Relaxed structures from a DFT study of Si2Cl6 adsorbed on Si-terminated Mo3Si(110)

They can include metastable forms and reference structures, such as a clean host or a free molecule. Learned potentials proposed many of the starting structures, and made any amorphous part.

A slab (Cl6Mo48Si26), relaxed in rev-vdW-DF2 with the first 32 atoms held:
80
Lattice="11.9807 0 0 -3.9936 11.2955 0 0 0 25" pbc="T T F"
Si 5.99 0 6
Si 9.984 1.412 6
Si 1.997 2.824 6
Si 5.99 4.236 6
Si -1.997 5.648 6
Si 1.997 7.06 6
Si 5.99 8.472 6
Si -1.997 9.884 6
Mo 0.499 0.706 6.865
Mo 3.494 0.706 6.865
Mo -0.499 3.53 6.865
Mo 8.486 3.53 6.865
Mo 4.493 6.354 6.865
Mo 7.488 6.354 6.865
Mo 0.499 9.178 6.865
Mo 3.494 9.178 6.865
Mo 7.987 0.706 7.729
Mo 5.99 2.118 7.729
Mo 3.994 3.53 7.729
Mo 1.997 4.942 7.729
Mo 0 6.354 7.729
Mo -1.997 7.766 7.729
Mo 7.987 9.178 7.729
Mo 5.99 10.589 7.729
Mo 1.498 2.118 8.594
Mo 10.483 2.118 8.594
Mo 6.489 4.942 8.594
Mo 9.485 4.942 8.594
Mo 2.496 7.766 8.594
Mo 5.491 7.766 8.594
Mo -1.498 10.589 8.594
Mo 1.498 10.589 8.594
Si 0 0.007 9.445
Si 3.988 1.399 9.433
Si 7.995 2.828 9.447
Si -0.009 4.225 9.431
Si 4.004 5.659 9.437
Si 7.974 7.048 9.436
Si 0.007 8.481 9.433
Si 3.989 9.877 9.451
Mo 9.425 0.624 10.333
Mo 6.559 0.787 10.318
Mo 5.445 3.439 10.314
Mo 2.554 3.616 10.315
Mo 1.44 6.27 10.316
Mo -1.437 6.436 10.318
Mo -2.568 9.097 10.309
Mo 6.54 9.269 10.326
Mo 0.004 2.122 11.147
Mo -0.005 10.582 11.143
Mo 1.993 0.706 11.152
Mo 9.984 3.534 11.155
Mo 7.989 4.941 11.16
Mo 5.988 6.352 11.154
Mo 3.991 7.761 11.166
Mo 1.995 9.171 11.16
Mo 4.428 2.045 12.081
Mo 0.452 4.87 12.095
Mo 3.53 5.005 12.104
Mo 8.444 7.688 12.092
Mo -0.447 7.819 12.101
Mo 7.533 2.2 12.177
Mo 4.421 10.497 12.158
Mo 7.559 10.673 12.16
Si 6 0.073 12.654
Si 9.944 1.354 12.667
Si 2.035 2.878 12.684
Si 5.922 4.185 12.67
Si -1.954 5.701 12.69
Si 1.952 6.993 12.692
Si 6.057 8.529 12.677
Si -2.014 9.799 12.656
Cl 7.587 2.42 14.965
Cl 8.004 10.95 14.991
Cl 4.125 10.273 15.063
Cl -0.499 3.014 15.498
Si 8.607 0.832 15.867
Si 10.936 1.119 16.027
Cl 7.847 0.801 17.776
Cl 11.472 0.82 17.988

A slab (Cl6Mo48Si26), relaxed in rev-vdW-DF2 with the first 32 atoms held:
80
Lattice="11.9807 0 0 -3.9936 11.2955 0 0 0 25" pbc="T T F"
Si 5.99 0 6
Si 9.984 1.412 6
Si 1.997 2.824 6
Si 5.99 4.236 6
Si -1.997 5.648 6
Si 1.997 7.06 6
Si 5.99 8.472 6
Si -1.997 9.884 6
Mo 0.499 0.706 6.865
Mo 3.494 0.706 6.865
Mo -0.499 3.53 6.865
Mo 8.486 3.53 6.865
Mo 4.493 6.354 6.865
Mo 7.488 6.354 6.865
Mo 0.499 9.178 6.865
Mo 3.494 9.178 6.865
Mo 7.987 0.706 7.729
Mo 5.99 2.118 7.729
Mo 3.994 3.53 7.729
Mo 1.997 4.942 7.729
Mo 0 6.354 7.729
Mo -1.997 7.766 7.729
Mo 7.987 9.178 7.729
Mo 5.99 10.589 7.729
Mo 1.498 2.118 8.594
Mo 10.483 2.118 8.594
Mo 6.489 4.942 8.594
Mo 9.485 4.942 8.594
Mo 2.496 7.766 8.594
Mo 5.491 7.766 8.594
Mo -1.498 10.589 8.594
Mo 1.498 10.589 8.594
Si 0.001 0.009 9.447
Si 3.987 1.395 9.436
Si 7.994 2.826 9.445
Si -0.007 4.223 9.431
Si 4.001 5.657 9.433
Si 7.977 7.05 9.433
Si 0.007 8.485 9.437
Si 3.988 9.877 9.451
Mo 9.427 0.622 10.333
Mo 6.559 0.784 10.326
Mo 5.439 3.435 10.309
Mo 2.553 3.614 10.318
Mo 1.438 6.271 10.316
Mo -1.436 6.438 10.315
Mo -2.566 9.104 10.314
Mo 6.543 9.269 10.318
Mo 9.986 3.535 11.148
Mo 5.985 6.346 11.143
Mo 1.995 0.708 11.16
Mo 0.004 2.12 11.155
Mo 7.989 4.938 11.152
Mo 3.988 7.762 11.16
Mo 1.993 9.173 11.166
Mo 0 10.587 11.154
Mo 4.434 2.051 12.091
Mo 0.448 4.873 12.095
Mo 3.528 5.009 12.101
Mo 8.44 7.68 12.081
Mo -0.452 7.82 12.104
Mo 7.543 2.212 12.16
Mo 4.429 10.491 12.157
Mo 7.55 10.659 12.177
Si 6.022 0.081 12.677
Si 9.942 1.355 12.667
Si 2.033 2.882 12.69
Si 5.916 4.191 12.656
Si -1.958 5.702 12.684
Si 1.949 6.995 12.692
Si 6.056 8.505 12.654
Si -2.021 9.802 12.67
Cl 7.657 2.727 14.991
Cl 7.741 10.786 14.963
Cl 4.319 10.141 15.061
Cl -0.984 3.36 15.504
Si 5.905 11.216 15.866
Si 9.391 2.212 16.026
Cl 6.132 10.488 17.775
Cl 8.927 2.612 17.988

A slab (Cl6Mo48Si26), relaxed in rev-vdW-DF2 with the first 32 atoms held:
80
Lattice="11.9807 0 0 -3.9936 11.2955 0 0 0 25" pbc="T T F"
Si 5.99 0 6
Si 9.984 1.412 6
Si 1.997 2.824 6
Si 5.99 4.236 6
Si -1.997 5.648 6
Si 1.997 7.06 6
Si 5.99 8.472 6
Si -1.997 9.884 6
Mo 0.499 0.706 6.865
Mo 3.494 0.706 6.865
Mo -0.499 3.53 6.865
Mo 8.486 3.53 6.865
Mo 4.493 6.354 6.865
Mo 7.488 6.354 6.865
Mo 0.499 9.178 6.865
Mo 3.494 9.178 6.865
Mo 7.987 0.706 7.729
Mo 5.99 2.118 7.729
Mo 3.994 3.53 7.729
Mo 1.997 4.942 7.729
Mo 0 6.354 7.729
Mo -1.997 7.766 7.729
Mo 7.987 9.178 7.729
Mo 5.99 10.589 7.729
Mo 1.498 2.118 8.594
Mo 10.483 2.118 8.594
Mo 6.489 4.942 8.594
Mo 9.485 4.942 8.594
Mo 2.496 7.766 8.594
Mo 5.491 7.766 8.594
Mo -1.498 10.589 8.594
Mo 1.498 10.589 8.594
Si 0.009 0.013 9.437
Si 3.986 1.399 9.443
Si 7.995 2.837 9.443
Si -0.009 4.223 9.437
Si 4.005 5.661 9.438
Si 7.978 7.046 9.437
Si 0.009 8.485 9.437
Si 3.983 9.87 9.438
Mo 9.423 0.623 10.312
Mo 6.549 0.794 10.317
Mo 5.432 3.441 10.317
Mo 2.558 3.613 10.312
Mo 1.436 6.27 10.318
Mo -1.439 6.438 10.32
Mo -2.554 9.094 10.32
Mo 6.551 9.261 10.318
Mo 1.998 0.706 11.162
Mo 0 2.118 11.158
Mo 9.983 3.53 11.162
Mo 7.987 4.941 11.163
Mo 5.991 6.355 11.162
Mo 3.994 7.766 11.161
Mo 1.997 9.176 11.162
Mo 0.001 10.591 11.163
Mo 4.443 2.048 12.126
Mo 7.538 2.188 12.126
Mo 0.448 4.883 12.105
Mo 3.533 5.01 12.1
Mo 8.44 7.699 12.104
Mo -0.453 7.832 12.104
Mo 4.454 10.521 12.1
Mo 7.539 10.649 12.105
Si 6.053 0.061 12.673
Si 9.951 1.336 12.671
Si 2.029 2.9 12.672
Si 5.928 4.175 12.673
Si -1.955 5.71 12.693
Si 1.951 6.998 12.69
Si 6.037 8.533 12.69
Si -2.038 9.821 12.693
Cl 8.135 2.964 15.249
Cl 3.851 1.272 15.251
Cl 4.572 4.368 16.333
Cl 3.424 11.161 16.33
Si 7.142 1.862 16.68
Si 4.846 2.371 16.681
Cl 4.077 1.87 18.511
Cl 7.914 2.362 18.508

A slab (Cl6Mo48Si26), relaxed in rev-vdW-DF2 with the first 32 atoms held:
80
Lattice="11.9807 0 0 -3.9936 11.2955 0 0 0 25" pbc="T T F"
Si 5.99 0 6
Si 9.984 1.412 6
Si 1.997 2.824 6
Si 5.99 4.236 6
Si -1.997 5.648 6
Si 1.997 7.06 6
Si 5.99 8.472 6
Si -1.997 9.884 6
Mo 0.499 0.706 6.865
Mo 3.494 0.706 6.865
Mo -0.499 3.53 6.865
Mo 8.486 3.53 6.865
Mo 4.493 6.354 6.865
Mo 7.488 6.354 6.865
Mo 0.499 9.178 6.865
Mo 3.494 9.178 6.865
Mo 7.987 0.706 7.729
Mo 5.99 2.118 7.729
Mo 3.994 3.53 7.729
Mo 1.997 4.942 7.729
Mo 0 6.354 7.729
Mo -1.997 7.766 7.729
Mo 7.987 9.178 7.729
Mo 5.99 10.589 7.729
Mo 1.498 2.118 8.594
Mo 10.483 2.118 8.594
Mo 6.489 4.942 8.594
Mo 9.485 4.942 8.594
Mo 2.496 7.766 8.594
Mo 5.491 7.766 8.594
Mo -1.498 10.589 8.594
Mo 1.498 10.589 8.594
Si 0.011 0.011 9.437
Si 3.98 1.4 9.436
Si 7.994 2.834 9.433
Si 3.993 5.654 9.445
Si 7.981 7.047 9.433
Si 0.008 8.476 9.447
Si 3.984 9.872 9.431
Si -0.005 4.229 9.451
Mo 9.427 0.622 10.316
Mo 6.55 0.788 10.318
Mo 5.42 3.449 10.309
Mo 2.547 3.621 10.326
Mo 1.438 6.271 10.333
Mo -1.429 6.435 10.318
Mo -2.542 9.087 10.314
Mo 6.548 9.264 10.315
Mo 7.982 4.935 11.143
Mo 3.998 7.77 11.147
Mo 1.995 0.705 11.155
Mo -0.003 2.113 11.166
Mo 9.982 3.523 11.16
Mo 5.987 6.354 11.152
Mo 1.997 9.181 11.155
Mo 0.002 10.589 11.16
Mo 4.45 2.04 12.092
Mo 7.54 2.172 12.101
Mo 8.421 7.693 12.081
Mo 4.445 10.518 12.095
Mo 7.524 10.652 12.104
Mo 0.428 4.85 12.158
Mo 3.565 5.025 12.16
Mo -0.455 7.847 12.176
Si 6.033 0.054 12.69
Si 9.939 1.345 12.692
Si 2.063 2.881 12.677
Si 5.973 4.151 12.656
Si -1.988 5.721 12.654
Si 1.957 7.002 12.667
Si 6.028 8.526 12.684
Si -2.065 9.833 12.67
Cl 4.013 5.307 14.994
Cl -0.397 8.069 14.966
Cl 0.135 4.629 15.064
Cl 3.496 8.666 15.501
Si 0.622 6.483 15.869
Si 2.952 6.77 16.029
Cl -0.138 6.454 17.779
Cl 3.486 6.471 17.99

A slab (Cl6Mo48Si26), relaxed in rev-vdW-DF2 with the first 32 atoms held:
80
Lattice="11.9807 0 0 -3.9936 11.2955 0 0 0 25" pbc="T T F"
Si 5.99 0 6
Si 9.984 1.412 6
Si 1.997 2.824 6
Si 5.99 4.236 6
Si -1.997 5.648 6
Si 1.997 7.06 6
Si 5.99 8.472 6
Si -1.997 9.884 6
Mo 0.499 0.706 6.865
Mo 3.494 0.706 6.865
Mo -0.499 3.53 6.865
Mo 8.486 3.53 6.865
Mo 4.493 6.354 6.865
Mo 7.488 6.354 6.865
Mo 0.499 9.178 6.865
Mo 3.494 9.178 6.865
Mo 7.987 0.706 7.729
Mo 5.99 2.118 7.729
Mo 3.994 3.53 7.729
Mo 1.997 4.942 7.729
Mo 0 6.354 7.729
Mo -1.997 7.766 7.729
Mo 7.987 9.178 7.729
Mo 5.99 10.589 7.729
Mo 1.498 2.118 8.594
Mo 10.483 2.118 8.594
Mo 6.489 4.942 8.594
Mo 9.485 4.942 8.594
Mo 2.496 7.766 8.594
Mo 5.491 7.766 8.594
Mo -1.498 10.589 8.594
Mo 1.498 10.589 8.594
Si 0.009 0.013 9.437
Si 3.985 1.399 9.437
Si 7.996 2.837 9.437
Si -0.01 4.225 9.443
Si 4.002 5.662 9.438
Si 7.978 7.045 9.438
Si 0.01 8.483 9.443
Si 3.984 9.871 9.437
Mo 9.425 0.623 10.32
Mo 6.549 0.789 10.32
Mo 5.432 3.444 10.318
Mo 2.554 3.616 10.313
Mo 1.434 6.269 10.318
Mo -1.434 6.44 10.316
Mo -2.554 9.092 10.312
Mo 6.548 9.264 10.318
Mo 1.997 0.707 11.158
Mo -0.001 2.119 11.162
Mo 9.984 3.531 11.162
Mo 7.986 4.941 11.161
Mo 5.99 6.354 11.162
Mo 3.994 7.766 11.162
Mo 1.996 9.177 11.164
Mo 0 10.589 11.162
Mo 4.453 2.051 12.106
Mo 7.535 2.184 12.104
Mo 0.449 4.871 12.124
Mo 3.546 5.002 12.101
Mo 8.434 7.706 12.099
Mo -0.451 7.837 12.127
Mo 4.445 10.524 12.104
Mo 7.526 10.658 12.105
Si 6.035 0.06 12.693
Si 9.938 1.352 12.692
Si 2.056 2.881 12.673
Si 5.947 4.172 12.69
Si -1.96 5.726 12.671
Si 1.959 6.981 12.675
Si 6.032 8.536 12.69
Si -2.059 9.828 12.67
Cl 0.041 8.641 15.246
Cl -0.134 4.038 15.259
Cl 9.3 6.954 16.267
Cl 2.508 5.763 16.401
Si 0.527 5.351 16.702
Si -0.713 7.348 16.663
Cl 0.264 4.467 18.529
Cl -0.543 8.25 18.492
